Relaxed structures: P-3m1 SrZn2As2(0001) on P-3m1 ZrS2(0001)

3 cells of SrZn2As2(0001) on 4 of ZrS2(0001), with [01-10] along [11-20]; the film is strained by +1.1% and +1.1% in the plane and −0.6% along its normal. The learned potential PET-MAD placed the film on the substrate, for up to three pairs of terminations. DFT then relaxed up to 6 Å on each side of the interface, with the rest of the substrate held and the rest of the film rigid, and the same atoms of each slab alone.

The strained slab of P-3m1 SrZn2As2(0001) alone (24 As, 12 Sr and 24 Zn atoms), relaxed in r2SCAN+rVV10:
60
Lattice="7.3558 0 0 -3.6779 6.3703 0 0 0 40.32" pbc="T T F"
Zn 2.032 1.52 6.924
Zn -1.646 3.644 6.924
Zn 2.032 5.767 6.924
As 4.482 1.52 7.262
As 0.805 3.643 7.262
As -2.873 5.767 7.262
Sr -0.422 1.52 9.352
Sr 3.256 3.644 9.352
Sr -0.422 5.767 9.352
As 2.031 1.521 11.313
As -1.647 3.645 11.313
As 2.031 5.768 11.313
Zn 4.483 1.522 12.017
Zn 0.805 3.645 12.017
Zn -2.873 5.768 12.017
Zn 2.035 1.518 13.886
Zn -1.643 3.642 13.886
Zn 2.035 5.765 13.886
As 4.486 1.52 14.597
As 0.808 3.643 14.597
As -2.87 5.767 14.597
Sr -0.418 1.52 16.555
Sr 3.26 3.643 16.555
Sr -0.418 5.767 16.555
As 2.033 1.522 18.515
As -1.645 3.645 18.515
As 2.033 5.768 18.515
Zn 4.483 1.522 19.223
Zn 0.805 3.645 19.223
Zn -2.873 5.768 19.223
Zn 2.035 1.518 21.093
Zn -1.643 3.642 21.093
Zn 2.035 5.765 21.093
As 4.486 1.52 21.803
As 0.808 3.643 21.803
As -2.87 5.767 21.803
Sr -0.418 1.52 23.762
Sr 3.26 3.643 23.762
Sr -0.418 5.767 23.762
As 2.033 1.522 25.721
As -1.645 3.645 25.721
As 2.033 5.768 25.721
Zn 4.483 1.522 26.429
Zn 0.805 3.645 26.429
Zn -2.873 5.768 26.429
Zn 2.035 1.518 28.299
Zn -1.643 3.642 28.299
Zn 2.035 5.765 28.299
As 4.486 1.52 29.009
As 0.808 3.643 29.009
As -2.87 5.767 29.009
Sr -0.418 1.523 30.967
Sr 3.26 3.647 30.967
Sr -0.418 5.77 30.967
As 2.029 1.519 33.059
As -1.649 3.642 33.059
As 2.029 5.766 33.059
Zn 4.482 1.52 33.396
Zn 0.804 3.643 33.396
Zn -2.873 5.767 33.396
